Relaxed structures: P-3m1 SnSe2(0001) on P63/mmc ScAl3C3(0001)

3 cells of SnSe2(0001) on 4 of ScAl3C3(0001), with [01-10] along [11-20]; the film is strained by +0.7% and +0.7% in the plane and −0.5% along its normal. The learned potential PET-MAD placed the film on the substrate, for up to three pairs of terminations. DFT then relaxed up to 6 Å on each side of the interface, with the rest of the substrate held and the rest of the film rigid, and the same atoms of each slab alone.

The interface (36 Al, 36 C, 12 Sc, 24 Se and 12 Sn atoms), relaxed in r2SCAN+rVV10:
120
Lattice="-6.6849 0 0 3.3425 -5.7893 0 0 0 61.44" pbc="T T F"
Sc -3.221 -5.717 6.684
Sc -4.892 -2.822 6.684
C 1.765 -4.772 7.728
C 0.093 -1.877 7.728
C -1.762 -4.874 7.934
C -3.434 -1.98 7.934
Al -0.097 -3.917 8.333
Al -1.768 -1.022 8.333
Al -3.249 -3.804 8.579
Al -4.92 -0.909 8.579
Al 1.662 -4.832 10.447
C 0 -3.861 10.447
Al -0.009 -1.937 10.447
C -1.671 -0.967 10.447
Al -1.669 -4.825 10.493
C -3.351 -3.866 10.542
Al -3.341 -1.93 10.493
C -5.022 -0.971 10.542
Al -3.342 -3.86 12.51
Al 0 -3.86 12.51
Al -5.014 -0.965 12.51
Al -1.671 -0.965 12.51
C -1.671 -4.824 13.219
C 1.671 -4.824 13.219
C -3.343 -1.93 13.219
C 0 -1.93 13.219
Sc -1.671 -2.895 14.675
Sc 1.671 -2.895 14.675
Sc -3.343 0 14.675
Sc 0 0 14.675
C -3.342 -3.86 16.131
C 0 -3.86 16.131
C -5.014 -0.965 16.131
C -1.671 -0.965 16.131
Al -1.671 -4.824 16.84
Al 1.671 -4.824 16.84
Al -3.343 -1.93 16.84
Al 0 -1.93 16.84
C -1.671 -4.824 18.847
C 1.671 -4.824 18.847
Al -3.342 -3.86 18.847
Al 0 -3.86 18.847
C -3.343 -1.93 18.847
C 0 -1.93 18.847
Al -5.014 -0.965 18.847
Al -1.671 -0.965 18.847
Al -1.671 -4.824 20.855
Al 1.671 -4.824 20.855
Al -3.343 -1.93 20.855
Al 0 -1.93 20.855
C -3.342 -3.86 21.564
C 0 -3.86 21.564
C -5.014 -0.965 21.564
C -1.671 -0.965 21.564
Sc -1.671 -2.895 23.02
Sc 1.671 -2.895 23.02
Sc -3.343 0 23.02
Sc 0 0 23.02
C -1.671 -4.824 24.476
C 1.671 -4.824 24.476
C -3.343 -1.93 24.476
C 0 -1.93 24.476
Al -3.342 -3.86 25.185
Al 0 -3.86 25.185
Al -5.014 -0.965 25.185
Al -1.671 -0.965 25.185
C -0.01 -3.865 27.143
C -1.681 -0.967 27.147
C -3.348 -3.86 27.218
C -5.018 -0.967 27.217
Al 1.668 -4.822 27.265
Al -3.354 -1.935 27.332
Al -0.004 -1.932 27.291
Al -1.683 -4.829 27.409
Al 0.082 -3.819 29.14
Al -1.598 -0.913 29.142
Al -5.107 -1.026 29.343
Al -3.443 -3.911 29.351
C 1.581 -4.873 29.748
C -0.09 -1.984 29.716
C -1.606 -4.787 29.828
C -3.274 -1.889 29.905
Sc 0.074 -5.748 31.074
Sc -1.575 -2.83 31.069
Se -1.441 -0.807 33.146
Se -1.271 -4.58 33.238
Se -4.664 -2.74 33.175
Sn -5.813 -0.788 34.817
Sn 0.866 -4.505 34.928
Sn -2.552 -2.588 34.912
Se -3.579 -4.601 36.396
Se -0.303 -2.619 36.44
Se -3.614 -0.672 36.431
Se -1.403 -4.519 39.489
Se -4.745 -2.589 39.489
Se -1.403 -0.659 39.489
Sn 0.825 -4.519 41.056
Sn -2.517 -2.589 41.056
Sn -5.86 -0.659 41.056
Se -3.631 -4.519 42.623
Se -0.289 -2.589 42.623
Se -3.631 -0.659 42.623
Se -1.403 -4.519 45.676
Se -4.745 -2.589 45.676
Se -1.403 -0.659 45.676
Sn 0.825 -4.519 47.243
Sn -2.517 -2.589 47.243
Sn -5.86 -0.659 47.243
Se -3.631 -4.519 48.81
Se -0.289 -2.589 48.81
Se -3.631 -0.659 48.81
Se -1.398 -4.516 51.831
Se -4.74 -2.586 51.831
Se -1.398 -0.656 51.831
Sn 0.831 -4.517 53.396
Sn -2.512 -2.588 53.396
Sn -5.854 -0.658 53.396
Se -3.627 -4.515 54.951
Se -0.284 -2.586 54.951
Se -3.627 -0.656 54.951

The strained slab of P-3m1 SnSe2(0001) alone (24 Se and 12 Sn atoms), relaxed in r2SCAN+rVV10:
36
Lattice="-6.6849 0 0 3.3425 -5.7893 0 0 0 35.84" pbc="T T F"
Se -1.405 -4.506 7.119
Se -4.747 -2.576 7.118
Se -1.405 -0.645 7.119
Sn 0.825 -4.506 8.678
Sn -2.517 -2.576 8.678
Sn -5.859 -0.646 8.678
Se -3.632 -4.508 10.244
Se -0.29 -2.578 10.243
Se -3.633 -0.649 10.243
Se -1.41 -4.517 13.26
Se -4.753 -2.587 13.26
Se -1.41 -0.658 13.26
Sn 0.818 -4.517 14.827
Sn -2.525 -2.587 14.827
Sn -5.867 -0.658 14.827
Se -3.639 -4.517 16.394
Se -0.296 -2.587 16.394
Se -3.639 -0.658 16.394
Se -1.41 -4.517 19.447
Se -4.753 -2.587 19.447
Se -1.41 -0.658 19.447
Sn 0.818 -4.517 21.014
Sn -2.525 -2.587 21.014
Sn -5.867 -0.658 21.014
Se -3.639 -4.517 22.581
Se -0.296 -2.587 22.581
Se -3.639 -0.658 22.581
Se -1.405 -4.514 25.602
Se -4.747 -2.584 25.602
Se -1.405 -0.655 25.602
Sn 0.823 -4.516 27.166
Sn -2.519 -2.586 27.166
Sn -5.862 -0.656 27.166
Se -3.634 -4.514 28.722
Se -0.292 -2.584 28.722
Se -3.634 -0.654 28.722
